Relaxed point defects in TiMgCu2O4 (C2/m)

Each is one defect in a periodic cell, named by the atoms that it adds and removes. Nearby atoms may have rearranged, and its site needn't be the most stable one. Unless it was free, the lattice is the bulk crystal's, which may come from another functional.

One O vacancy (Cu20Mg10O39Ti10, charge +2), loosely relaxed in r2SCAN:
79
Lattice="4.9421 -7.5678 5.1683 4.9421 7.5678 5.1683 -1.62 0 10.4009" pbc="T T T"
Cu 2.24 -2.903 3.96
Cu 2.24 2.913 3.952
O 4.055 -6.045 4.243
O 4.059 6.044 4.244
Cu 2.212 -0.002 4.443
O 5.793 -0.001 6.106
O 5.821 -6.04 6.16
O 5.821 6.041 6.161
Cu 1.879 -1.482 6.378
Cu 1.882 1.484 6.385
O 3.697 -4.449 6.6
O 3.686 -1.511 6.64
O 3.689 1.507 6.647
O 3.701 4.443 6.599
Mg 4.385 -5.927 7.669
Mg 4.538 -0.001 7.744
Mg 4.381 5.924 7.67
Mg 4.559 -3.005 7.756
Mg 4.565 3 7.753
O 5.38 -4.627 8.833
O 5.38 4.628 8.837
O 5.376 -1.514 8.869
O 5.374 1.515 8.872
O -0.389 0 8.958
Cu 7.179 -1.476 9.15
Cu 1.452 -3.065 9.183
Cu 1.41 0 9.212
Cu 7.176 1.47 9.152
Cu 1.452 3.059 9.175
O 3.293 -6.147 9.369
O 3.279 -3.078 9.406
O 3.235 -0.001 9.394
O 3.277 3.075 9.407
O 3.289 6.137 9.368
Ti 4.109 -1.507 10.335
Ti 9.808 -0.003 10.314
Ti 4.124 1.495 10.344
Ti 4.226 -4.526 10.396
Ti 4.207 4.519 10.387
O 5.004 -6.162 11.297
O 5.042 -3.047 11.316
O 5.034 -0.001 11.298
O 5.039 3.046 11.315
O 5.002 6.159 11.296
Cu 6.852 -3.117 11.525
Cu 6.849 3.114 11.522
Cu 1.092 -1.559 11.586
Cu 6.858 -0.002 11.605
Cu 1.089 1.556 11.604
O 2.94 -4.59 11.825
O 2.903 -1.53 11.835
O 2.901 1.525 11.838
O 2.938 4.586 11.833
O 8.68 -0.002 11.942
Mg 3.746 -0.003 12.941
Mg 3.762 -6.028 13.034
Mg 3.724 -3.023 12.96
Mg 3.731 3.021 12.959
Mg 3.759 6.025 13.035
O 4.589 -4.523 14.062
O 4.58 -1.512 14.06
O 4.58 1.511 14.068
O 4.59 4.521 14.061
Cu 6.386 -1.431 14.305
Cu 6.387 1.426 14.318
O 2.446 -3.023 14.593
O 2.448 -0.004 14.552
O 2.444 3.021 14.587
Ti 3.32 -1.508 15.529
Ti 3.282 1.502 15.508
Ti 3.417 -4.511 15.591
Ti 3.44 4.505 15.604
Ti 8.743 -0.006 15.717
O 4.248 -2.999 16.524
O 4.25 2.994 16.521
Cu 6.074 -3.007 16.75
Cu 6.077 2.987 16.728
Cu 5.956 0 16.836
O 7.733 0 17.213

One O vacancy (Cu20Mg10O39Ti10, charge +1, atomic moments summing to 0.6 μB), loosely relaxed in r2SCAN:
79
Lattice="4.9421 -7.5678 5.1683 4.9421 7.5678 5.1683 -1.62 0 10.4009" pbc="T T T"
Cu 2.244 -2.914 3.946
Cu 2.103 0.002 3.955
Cu 2.239 2.918 3.951
O 4.045 -6.043 4.231
O 4.046 6.04 4.23
Ti 4.892 -1.495 5.125
Ti 4.882 1.488 5.119
O 5.827 -6.051 6.144
O 5.858 -3.001 6.136
O 5.807 -0.002 6.104
O 5.859 2.997 6.134
O 5.826 6.047 6.142
Cu 1.903 -1.404 6.271
Cu 1.904 1.404 6.278
O 3.712 -4.491 6.622
O 3.692 -1.504 6.648
O 3.694 1.5 6.65
O 3.713 4.485 6.622
Mg 4.471 -5.971 7.709
Mg 4.551 -0.001 7.749
Mg 4.474 5.967 7.708
Mg 4.53 -3.007 7.765
Mg 4.53 3.002 7.764
O 5.375 -4.571 8.846
O 5.378 4.567 8.847
O 5.36 -1.512 8.88
O -0.4 0 8.95
O 5.361 1.512 8.878
Cu 1.438 -3.067 9.222
Cu 7.163 -1.496 9.158
Cu 1.395 0.001 9.229
Cu 7.164 1.489 9.161
Cu 1.44 3.061 9.219
O 3.297 -6.126 9.372
O 3.264 -3.062 9.428
O 3.223 0.001 9.405
O 3.264 3.059 9.429
O 3.3 6.12 9.37
Ti 4.086 -1.508 10.343
Ti 9.775 -0.004 10.293
Ti 4.253 -4.529 10.42
Ti 4.107 1.504 10.354
Ti 4.242 4.527 10.411
O 5.008 -6.126 11.315
O 5.045 -3.029 11.334
O 5.034 0 11.303
O 5.046 3.029 11.334
O 5.006 6.122 11.316
Cu 6.863 -3.046 11.536
Cu 6.862 3.042 11.537
Cu 6.858 -0.005 11.604
Cu 1.083 -1.483 11.667
Cu 1.081 1.473 11.674
O 2.931 -4.574 11.835
O 2.93 4.568 11.838
O 2.902 -1.515 11.869
O 8.68 -0.002 11.928
O 2.901 1.51 11.867
Mg 3.753 -6.03 13.024
Mg 3.73 -3.022 12.973
Mg 3.771 -0.002 12.959
Mg 3.727 3.019 12.971
Mg 3.754 6.027 13.023
O 4.584 -4.528 14.068
O 4.581 -1.51 14.081
O 4.58 1.511 14.081
O 4.582 4.523 14.066
Cu 6.393 -1.44 14.316
Cu 6.391 1.44 14.32
O 2.448 -3.025 14.602
O 2.41 -0.003 14.577
O 2.444 3.021 14.601
Ti 3.438 -4.513 15.617
Ti 3.442 4.507 15.618
Ti 8.821 -0.001 15.658
Cu 6.068 3 16.744
Cu 6.067 -3 16.753
Cu 5.985 -0.004 16.779
O 7.77 -0.002 17.155

One Cu vacancy (Cu19Mg10O40Ti10, charge -1), relaxed in r2SCAN:
79
Lattice="4.9421 -7.5678 5.1683 4.9421 7.5678 5.1683 -1.62 0 10.4009" pbc="T T T"
O 0.396 -0.002 3.736
Cu 2.226 -3.129 3.99
Cu 2.23 3.132 3.976
O 4.025 -0.001 4.227
Ti 4.831 -1.47 5.114
Ti 4.828 1.464 5.113
Ti -0.648 0 5.191
O 5.85 -6.059 6.118
O 5.839 -3.018 6.132
O 5.812 -0.001 6.109
O 5.841 3.018 6.132
O 5.849 6.06 6.117
Cu 1.891 -1.594 6.474
Cu 1.891 1.593 6.478
O 3.727 -4.555 6.659
O 3.697 -1.523 6.682
O 3.698 1.522 6.683
O 3.729 4.55 6.658
Mg 4.576 -6.072 7.779
Mg 4.546 -3.022 7.763
Mg 4.546 0 7.766
Mg 4.548 3.022 7.763
Mg 4.574 6.07 7.78
O 5.371 -4.524 8.883
O 5.374 -1.509 8.87
O -0.384 0.002 8.908
O 5.374 1.511 8.871
O 5.369 4.526 8.884
Cu 1.421 -2.99 9.143
Cu 7.176 -1.543 9.142
Cu 7.174 1.541 9.146
Cu 1.417 2.989 9.149
Cu 1.425 -0.001 9.168
O 3.232 -6.027 9.411
O 3.241 -3.013 9.402
O 3.254 -0.001 9.422
O 3.239 3.011 9.402
O 3.23 6.026 9.411
Ti 4.065 -4.552 10.326
Ti 9.805 -0.002 10.277
Ti 4.064 4.549 10.328
Ti 4.171 -1.519 10.387
Ti 4.165 1.518 10.385
O 5.028 -6.03 11.337
O 5.036 -3.018 11.322
O 5.039 0 11.342
O 5.032 3.016 11.323
O 5.027 6.027 11.336
Cu 1.114 -1.542 11.52
Cu 1.114 1.543 11.533
Cu 6.865 -3.034 11.552
Cu 6.865 0.001 11.566
Cu 6.862 3.034 11.553
O 8.667 -0.001 11.836
O 2.897 -4.521 11.866
O 2.905 -1.515 11.856
O 2.905 1.511 11.86
O 2.896 4.518 11.868
Mg 3.7 -6.061 12.95
Mg 3.701 6.06 12.949
Mg 3.735 -3.03 12.97
Mg 3.713 -0.002 12.976
Mg 3.736 3.029 12.971
O 4.556 -4.551 14.053
O 4.541 -1.518 14.08
O 4.542 1.517 14.081
O 4.558 4.551 14.052
Cu 6.344 -1.514 14.372
Cu 6.346 1.512 14.367
O 2.432 -6.05 14.608
O 2.427 -3.046 14.617
O 2.429 3.044 14.615
O 2.433 6.049 14.608
Ti 3.422 -4.522 15.619
Ti 3.426 4.52 15.62
Cu 6.026 -0.003 16.743
Cu 6.035 -3.043 16.776
Cu 6.038 3.036 16.762
O 7.828 -0.002 17.014

One Mg vacancy (Cu20Mg9O40Ti10, charge -2), loosely relaxed in r2SCAN:
79
Lattice="4.9421 -7.5678 5.1683 4.9421 7.5678 5.1683 -1.62 0 10.4009" pbc="T T T"
Ti 0.016 0.043 0.1
O 0.475 -0.138 3.813
Cu 2.221 -3.023 3.964
Cu 2.255 -0.055 4.002
Cu 2.255 3.079 3.996
O 4.045 -6.056 4.234
Ti 4.866 -1.545 5.118
Ti 4.866 4.569 5.119
Ti 4.954 -4.584 5.265
O 5.838 -3.006 6.128
O 5.852 0.001 6.137
O 5.852 3.023 6.138
O 5.838 6.029 6.129
Cu 1.91 -1.523 6.401
Cu 1.907 1.512 6.38
O 3.656 -4.407 6.552
O 3.716 1.51 6.647
O 3.715 -1.498 6.67
O 3.713 4.518 6.669
Mg 4.538 -3.049 7.766
Mg 4.537 -0.006 7.766
Mg 4.535 3.029 7.767
Mg 4.535 6.072 7.767
O 5.359 -1.495 8.865
O -0.402 -0.014 8.9
O 5.356 1.513 8.886
O 5.358 4.521 8.864
O 5.417 -4.405 8.986
Cu 7.163 -1.523 9.134
Cu 1.414 -3.016 9.179
Cu 1.394 -0.008 9.175
Cu 7.165 1.513 9.153
Cu 1.393 3.034 9.176
O 3.234 -3.006 9.404
O 3.221 0 9.395
O 3.22 3.023 9.397
O 3.235 6.029 9.405
O 3.193 -6.059 9.464
Ti 4.12 -7.529 10.27
Ti 4.111 -4.587 10.265
Ti 4.022 1.51 10.311
Ti 4.207 -1.547 10.416
Ti 4.206 4.568 10.416
O 5.026 -6.056 11.3
O 5 0.013 11.322
O 5.002 3.011 11.322
O 5.029 -2.992 11.361
O 5.028 6.018 11.361
Cu 6.816 -0.057 11.537
Cu 6.818 3.079 11.533
Cu 6.851 -3.022 11.568
Cu 1.096 -1.528 11.586
Cu 1.11 1.518 11.562
O 8.597 -0.141 11.717
O 2.912 -4.531 11.867
O 2.895 -1.506 11.859
O 2.896 1.512 11.882
O 2.894 4.527 11.858
Mg 3.726 -6.057 12.967
Mg 3.728 -3.05 12.967
Mg 3.725 0.003 12.967
Mg 3.727 3.021 12.967
Mg 3.725 6.074 12.968
O 4.54 -4.529 14.068
O 4.558 -1.503 14.076
O 4.557 1.511 14.052
O 4.558 4.53 14.076
Cu 6.357 -1.521 14.348
Cu 6.342 1.503 14.372
O 2.425 -2.994 14.574
O 2.451 0.013 14.613
O 2.452 3.01 14.612
O 2.424 6.015 14.574
Ti 3.431 1.514 15.623
O 4.259 -6.055 16.471
Cu 6.037 -3.022 16.755
Cu 6.058 -0.01 16.76
Cu 6.059 3.032 16.76
O 7.853 -0.016 17.035

One Ti vacancy (Cu20Mg10O40Ti9, charge -3, atomic moments summing to 1 μB), relaxed in r2SCAN:
79
Lattice="4.9421 -7.5678 5.1683 4.9421 7.5678 5.1683 -1.62 0 10.4009" pbc="T T T"
O 0.441 -0.002 3.726
Cu 2.227 -3.017 3.946
Cu 2.229 3.018 3.95
Cu 2.237 -0.008 3.979
Ti 4.938 -4.714 5.164
Ti 4.937 -1.559 5.166
Ti -0.803 0 5.203
O 5.844 -2.952 6.138
O 5.833 0.001 6.131
O 5.842 2.956 6.138
O 5.901 -5.835 6.244
O 5.902 5.836 6.248
Cu 1.901 -1.486 6.406
Cu 1.898 1.487 6.405
O 3.687 -4.501 6.677
O 3.699 -1.5 6.683
O 3.696 1.496 6.679
O 3.686 4.498 6.675
Mg 4.537 -6.084 7.703
Mg 4.545 -3.034 7.747
Mg 4.537 3.032 7.747
Mg 4.533 6.079 7.706
Mg 4.549 -0.001 7.754
O -0.2 0.001 8.599
O 5.361 -4.532 8.882
O 5.358 -1.51 8.87
O 5.353 1.51 8.867
O 5.358 4.53 8.878
Cu 7.157 -1.606 9.089
Cu 1.463 0.008 9.093
Cu 7.156 1.596 9.073
Cu 1.424 -3.063 9.178
Cu 1.425 3.066 9.174
O 3.237 -6.044 9.437
O 3.242 -3.017 9.409
O 3.259 -0.003 9.422
O 3.242 3.017 9.412
O 3.239 6.041 9.442
Ti 4.12 -4.561 10.363
Ti 4.135 -1.523 10.373
Ti 4.135 1.522 10.366
Ti 4.138 4.559 10.37
O 5.028 -6.04 11.295
O 5.023 -3.018 11.324
O 5.009 0.002 11.316
O 5.023 3.016 11.327
O 5.029 6.041 11.299
Cu 6.84 -3.068 11.562
Cu 6.806 -0.008 11.639
Cu 1.109 1.606 11.648
Cu 6.842 3.062 11.559
Cu 1.111 -1.599 11.665
O 2.908 -4.531 11.86
O 2.913 -1.511 11.87
O 2.909 1.509 11.866
O 2.905 4.531 11.856
O 8.469 -0.002 12.133
Mg 3.734 -6.081 13.03
Mg 3.73 -3.033 12.989
Mg 3.717 0 12.982
Mg 3.721 3.033 12.99
Mg 3.73 6.083 13.034
O 4.58 -4.499 14.061
O 4.571 -1.497 14.057
O 4.567 1.499 14.053
O 4.578 4.5 14.06
Cu 6.368 -1.487 14.333
Cu 6.365 1.484 14.33
O 2.365 -5.838 14.488
O 2.366 5.835 14.493
O 2.424 -2.958 14.598
O 2.433 -0.002 14.605
O 2.422 2.951 14.599
Ti 3.329 1.558 15.57
Ti 3.328 4.713 15.573
Cu 6.037 -3.018 16.787
Cu 6.03 0.006 16.757
Cu 6.039 3.017 16.79
O 7.826 0 17.009

One interstitial O atom (Cu20Mg10O41Ti10, charge -2), loosely relaxed in r2SCAN:
81
Lattice="4.9421 -7.5678 5.1683 4.9421 7.5678 5.1683 -1.62 0 10.4009" pbc="T T T"
O 0.846 1.198 1.053
O 0.384 -0.011 3.711
Cu 2.204 0.038 3.858
Cu 2.264 -3.07 4.007
Cu 2.213 3.014 3.993
Ti 4.792 -1.543 5.123
Ti 4.939 1.5 5.183
Ti 4.939 4.548 5.183
O 5.803 0.054 6.118
O 5.829 3.026 6.13
O 5.802 5.997 6.116
O 5.785 -2.713 6.221
Cu 1.859 -1.435 6.368
Cu 1.88 1.6 6.484
O 3.863 -4.543 6.597
O 3.627 -1.439 6.691
O 3.699 1.539 6.681
O 3.698 4.51 6.679
Mg 4.482 -6.083 7.747
Mg 4.484 -3.004 7.748
Mg 4.548 0.022 7.763
Mg 4.564 3.026 7.787
Mg 4.548 6.03 7.761
O 5.358 -4.545 8.849
O 5.328 -1.504 8.879
O -0.417 -0.017 8.901
O 5.402 1.507 8.88
O 5.4 4.546 8.879
Cu 7.146 -1.544 9.038
Cu 1.468 3.027 8.983
Cu 1.408 -3.039 9.19
Cu 1.386 -0.012 9.165
Cu 7.208 1.554 9.173
O 3.226 -6.05 9.392
O 3.229 -3.037 9.392
O 3.214 0.03 9.4
O 3.281 3.026 9.423
O 3.215 6.022 9.396
Ti 4.03 -1.509 10.315
Ti 9.74 0.024 10.292
Ti 4.24 -4.544 10.408
Ti 4.155 1.518 10.401
Ti 4.156 4.525 10.401
O 0.682 3.027 11.004
O 5.01 -6.075 11.316
O 5.008 -3.011 11.317
O 5.003 -0.037 11.304
O 5.093 3.024 11.334
O 5.002 6.09 11.302
Cu 6.801 -0.088 11.548
Cu 6.977 3.025 11.467
Cu 1.059 -1.446 11.61
Cu 6.82 -3.111 11.665
O 2.877 -4.546 11.787
Cu 1.1 1.198 11.76
O 2.873 -1.511 11.863
O 8.569 -0.075 11.861
O 2.943 1.48 11.868
O 2.943 4.569 11.867
Mg 3.682 -6.059 12.953
Mg 3.681 -3.028 12.953
Mg 3.755 -0.006 12.972
Mg 3.706 3.026 12.979
Mg 3.754 6.057 12.97
O 4.558 -4.542 13.884
O 4.525 -1.5 14.07
O 4.555 1.526 14.069
O 4.555 4.527 14.069
Cu 6.328 -1.514 14.325
Cu 6.349 1.523 14.354
O 2.471 -6.046 14.617
O 2.471 -3.042 14.617
O 2.395 0.055 14.586
O 2.416 3.025 14.606
O 2.396 5.997 14.586
Ti 8.969 -0.013 15.481
Ti 3.856 -4.542 15.707
Cu 6.028 3.022 16.719
Cu 6.002 -0.066 16.777
Cu 6.042 -2.712 16.92
O 7.815 -0.006 17.032

One interstitial O atom (Cu20Mg10O41Ti10, charge -1, atomic moments summing to 1 μB), loosely relaxed in r2SCAN:
81
Lattice="4.9421 -7.5678 5.1683 4.9421 7.5678 5.1683 -1.62 0 10.4009" pbc="T T T"
O 0.848 1.204 1.01
O 0.388 -0.012 3.711
Cu 2.195 0.029 3.922
Cu 2.256 -3.075 4.003
Cu 2.209 3.016 4.034
Ti 4.758 -1.53 5.092
O 5.81 0.049 6.105
O 5.842 3.026 6.13
O 5.805 6.002 6.105
O 5.794 -2.724 6.172
Cu 1.869 -1.447 6.356
Cu 1.891 1.56 6.424
O 3.859 -4.543 6.601
O 3.643 -1.456 6.683
O 3.702 1.53 6.663
O 3.699 4.516 6.664
Mg 4.501 -6.087 7.756
Mg 4.508 -2.999 7.755
Mg 4.552 0.018 7.752
Mg 4.539 3.025 7.775
Mg 4.549 6.033 7.751
O 5.358 -4.543 8.855
O 5.326 -1.503 8.886
O -0.422 -0.017 8.904
O 5.393 1.51 8.869
O 5.395 4.542 8.867
Cu 7.133 -1.533 9.109
Cu 1.465 3.044 9.092
Cu 1.408 -3.055 9.18
Cu 1.382 -0.015 9.163
Cu 7.197 1.558 9.174
O 3.228 -6.046 9.397
O 3.229 -3.041 9.395
O 3.211 0.027 9.391
O 3.283 3.026 9.431
O 3.216 6.026 9.39
Ti 4.004 -1.506 10.308
Ti 9.701 0.009 10.262
Ti 4.255 -4.54 10.419
Ti 4.178 1.52 10.393
Ti 4.179 4.534 10.389
O 5.012 -6.079 11.324
O 5.007 -3.004 11.325
O 5.006 -0.036 11.295
O 0.668 3.021 11.296
O 5.09 3.024 11.334
O 5.009 6.088 11.296
Cu 6.807 -0.074 11.533
Cu 6.967 3.024 11.49
Cu 6.828 -3.074 11.609
Cu 1.062 -1.473 11.574
Cu 1.094 1.185 11.671
O 2.897 -4.547 11.816
O 2.934 1.468 11.85
O 2.938 4.582 11.848
O 2.865 -1.513 11.87
O 8.58 -0.061 11.853
Mg 3.7 -6.051 12.97
Mg 3.699 -3.036 12.969
Mg 3.766 -0.005 12.962
Mg 3.68 3.026 12.964
Mg 3.764 6.056 12.962
O 4.571 -4.542 13.988
O 4.521 -1.499 14.071
O 4.556 1.531 14.057
O 4.554 4.523 14.059
Cu 6.326 -1.516 14.326
Cu 6.352 1.538 14.343
O 2.458 -6.034 14.62
O 2.459 -3.054 14.619
O 2.394 0.061 14.57
O 2.418 3.024 14.607
O 2.391 5.99 14.57
Ti 8.958 -0.007 15.478
Ti 3.342 1.512 15.579
Ti 3.336 4.536 15.577
Ti 3.804 -4.543 15.758
Cu 6.01 -0.045 16.738
Cu 6.045 3.023 16.732
Cu 6.045 -2.706 16.807
O 7.811 -0.007 17.035

One interstitial Cu atom (Cu21Mg10O40Ti10, charge +1), loosely relaxed in r2SCAN:
81
Lattice="4.9421 -7.5678 5.1683 4.9421 7.5678 5.1683 -1.62 0 10.4009" pbc="T T T"
O 0.414 0.013 3.687
Cu 2.201 -3.027 3.958
Cu 2.22 0.014 3.973
O 4.023 3.027 4.243
Cu 2.173 3.03 4.318
Ti 4.749 -4.546 5.05
Ti -0.743 -0.012 5.234
Ti 4.916 1.519 5.16
Ti 4.915 4.53 5.16
O 5.823 -6.088 6.121
O 5.831 -2.995 6.126
O 5.842 0.013 6.136
O 5.821 3.026 6.127
O 5.843 6.039 6.135
Cu 1.904 -1.48 6.373
Cu 1.888 1.481 6.424
O 3.698 -1.498 6.635
O 3.692 -4.542 6.669
O 3.691 1.506 6.671
O 3.692 4.544 6.673
Cu 6.656 -4.545 7.231
Mg 4.43 -6.094 7.771
Mg 4.432 -2.99 7.772
Mg 4.52 0 7.773
Mg 4.528 3.026 7.758
Mg 4.521 6.051 7.773
O 5.351 -4.539 8.868
O 5.357 -1.527 8.854
O -0.386 -0.01 8.892
O 5.345 1.515 8.872
O 5.346 4.539 8.872
Cu 7.162 -1.526 9.142
Cu 1.421 -0.041 9.141
Cu 7.143 1.512 9.123
Cu 1.387 -3.048 9.188
Cu 1.378 3.027 9.195
O 3.209 -6.06 9.421
O 3.212 -3.024 9.423
O 3.236 -0.02 9.409
O 3.206 3.027 9.403
O 3.236 6.069 9.41
Ti 4.09 1.513 10.339
Ti 4.102 4.538 10.347
Ti 4.009 -4.543 10.352
Ti 4.209 -1.501 10.406
Ti -1.563 -0.04 10.43
O 5.013 -6.039 11.324
O 5.015 -3.046 11.325
O 5.029 0.005 11.327
O 4.99 3.024 11.308
O 5.03 6.05 11.324
Cu 1.132 1.207 11.442
Cu 6.845 -0.034 11.544
Cu 6.821 3.024 11.529
Cu 6.831 -2.999 11.597
Cu 1.106 -1.519 11.589
O 2.905 -1.519 11.847
O 8.639 -0.023 11.805
O 2.882 -4.542 11.887
O 2.891 1.483 11.853
O 2.895 4.569 11.854
Mg 3.735 -6.069 12.964
Mg 3.732 -3.017 12.966
Mg 3.715 0.001 12.97
Mg 3.684 3.026 12.951
Mg 3.718 6.05 12.971
O 4.517 -4.541 14.117
O 4.556 -1.506 14.058
O 4.528 1.526 14.073
O 4.53 4.529 14.076
Cu 6.363 -1.48 14.311
Cu 6.327 1.533 14.352
O 2.401 -6.083 14.58
O 2.401 -3.003 14.584
O 2.425 0 14.622
O 2.424 6.05 14.621
Ti 3.382 -1.482 15.598
Cu 6.079 -2.729 16.614
Cu 6.046 0.001 16.765
Cu 6.019 3.028 16.77
O 7.846 -0.002 17.019

One interstitial Mg atom (Cu20Mg11O40Ti10, charge +2), loosely relaxed in r2SCAN:
81
Lattice="4.9421 -7.5678 5.1683 4.9421 7.5678 5.1683 -1.62 0 10.4009" pbc="T T T"
O 0.415 -0.014 3.728
Cu 2.251 -3.057 3.971
Cu 2.219 -0.02 3.97
Cu 2.222 3.017 4
Ti 4.942 1.516 5.173
Ti 4.934 4.536 5.168
O 5.834 0.017 6.135
O 5.838 3.026 6.125
O 5.831 6.033 6.133
Cu 1.908 -1.552 6.415
Cu 1.903 1.515 6.385
O 3.73 -4.543 6.649
O 3.715 -1.528 6.662
O 3.698 1.509 6.666
O 3.695 4.539 6.666
Mg 4.538 -6.047 7.769
Mg 4.544 -3.039 7.768
Mg 4.522 -0.007 7.755
Mg 4.508 3.026 7.761
Mg 4.524 6.057 7.754
Cu 1.51 3.054 8.431
O 5.368 -4.543 8.877
O 5.353 -1.499 8.901
O -0.376 -0.014 8.915
O 5.381 1.527 8.858
O 5.383 4.524 8.858
Cu 7.159 -1.492 9.138
Cu 7.193 1.544 9.14
Cu 1.408 -3.02 9.171
Cu 1.422 -0.038 9.172
O 3.228 -6.048 9.412
O 3.228 -3.04 9.412
O 3.24 0.034 9.425
O 3.183 3.029 9.441
O 3.244 6.021 9.422
Ti 4.023 -1.536 10.316
Ti 4.209 -4.542 10.419
Ti -1.601 0.003 10.406
Ti 4.282 1.469 10.373
Ti 4.277 4.585 10.37
Mg 1.777 3.024 10.893
O 5.026 -6.076 11.322
O 5.022 -3.008 11.322
O 5.019 0.012 11.344
O 5.022 3.025 11.344
O 5.02 6.041 11.344
Cu 6.843 -3.027 11.55
Cu 1.09 -1.594 11.609
Cu 6.848 0.033 11.583
Cu 6.865 3.024 11.558
O 8.654 0.009 11.829
O 2.806 1.57 11.833
O 2.81 4.481 11.83
O 2.914 -4.544 11.869
O 2.891 -1.512 11.881
Cu 1.006 0.907 11.957
Mg 3.743 -6.064 12.982
Mg 3.741 -3.021 12.981
Mg 3.72 0.003 12.974
Mg 3.765 3.025 13.011
Mg 3.72 6.049 12.975
O 4.644 -4.542 14.102
O 4.567 -1.502 14.083
O 4.549 1.503 14.069
O 4.547 4.547 14.07
Cu 6.366 -1.492 14.338
Cu 6.351 1.502 14.34
O 2.456 -6.045 14.616
O 2.456 -3.04 14.616
O 2.42 -0.008 14.619
O 2.424 3.024 14.615
O 2.418 6.057 14.618
Ti 8.977 0.023 15.489
Ti 3.339 -4.543 15.564
Ti 3.34 -1.52 15.572
O 4.256 -6.058 16.535
O 4.259 -3.031 16.533
Cu 6.034 0.083 16.78
Cu 6.047 3.026 16.781
O 7.835 -0.006 17.047
Cu 5.954 -2.412 17.094

One interstitial Ti atom (Cu20Mg10O40Ti11, charge +4), loosely relaxed in r2SCAN:
81
Lattice="4.9421 -7.5678 5.1683 4.9421 7.5678 5.1683 -1.62 0 10.4009" pbc="T T T"
O 0.383 -0.035 3.759
Cu 2.318 -3.128 3.932
Cu 2.195 -0.02 3.954
Cu 2.218 3.015 3.989
Ti 4.873 -1.522 5.166
Ti 5.012 -4.543 5.343
O 5.812 0.004 6.105
O 5.807 6.037 6.107
O 5.789 -6.132 6.26
O 5.789 -2.961 6.251
Cu 1.905 1.463 6.325
Cu 1.873 -1.553 6.428
O 3.698 1.519 6.635
O 3.688 4.53 6.643
O 3.718 -4.545 6.709
O 3.664 -1.512 6.673
Mg 4.52 -0.002 7.73
Mg 4.56 3.026 7.699
Mg 4.521 6.053 7.732
Mg 4.487 -6.073 7.828
Mg 4.495 -3.015 7.825
Cu 1.528 3.082 8.103
O 5.446 1.536 8.816
O 5.439 4.515 8.818
O 5.352 -4.543 8.923
O 5.319 -1.479 8.928
O -0.381 0.008 8.948
Cu 7.131 -1.49 9.126
Cu 7.269 1.619 9.098
Cu 1.381 -3.018 9.168
Cu 1.423 -0.025 9.184
O 3.248 0.087 9.417
O 3.213 3.023 9.393
O 3.249 5.968 9.416
O 3.194 -6.032 9.461
O 3.194 -3.057 9.457
Ti 3.963 -1.525 10.299
Ti 9.841 0 10.35
Ti 4.396 1.44 10.327
Ti 4.386 4.612 10.328
Ti 4.234 -4.543 10.461
Ti 1.824 3.025 10.642
O 5.012 -6.111 11.343
O 5.006 -2.968 11.341
O 5.015 3.026 11.327
O 4.995 0.02 11.368
O 4.994 6.03 11.368
Cu 6.842 -2.947 11.48
Cu 1.059 -1.533 11.591
Cu 6.814 0.02 11.599
Cu 6.856 3.026 11.576
O 2.72 1.671 11.695
O 2.718 4.382 11.701
O 8.603 -0.007 11.841
O 2.854 -1.451 11.882
O 2.971 -4.545 11.987
Cu 0.965 1.018 11.956
Mg 3.702 -6.141 12.967
Mg 3.69 -2.94 12.958
Mg 3.747 -0.031 13.001
Mg 3.753 3.026 12.99
Mg 3.744 6.083 13.003
O 4.526 1.501 14.014
O 4.523 4.551 14.019
O 4.559 -1.529 14.114
Cu 6.365 -1.517 14.337
Cu 6.324 1.508 14.338
O 2.54 -5.959 14.632
O 2.533 -3.13 14.626
O 2.399 -0.014 14.592
O 2.421 3.023 14.59
O 2.393 6.063 14.594
O 5.176 -4.561 14.686
Ti 8.917 0.011 15.477
Ti 3.309 4.536 15.539
Ti 3.351 1.521 15.562
O 4.253 3.029 16.484
Cu 6.006 0.02 16.763
Cu 6.086 3.026 16.838
Cu 5.903 -2.529 17.106
O 7.801 -0.061 17.052
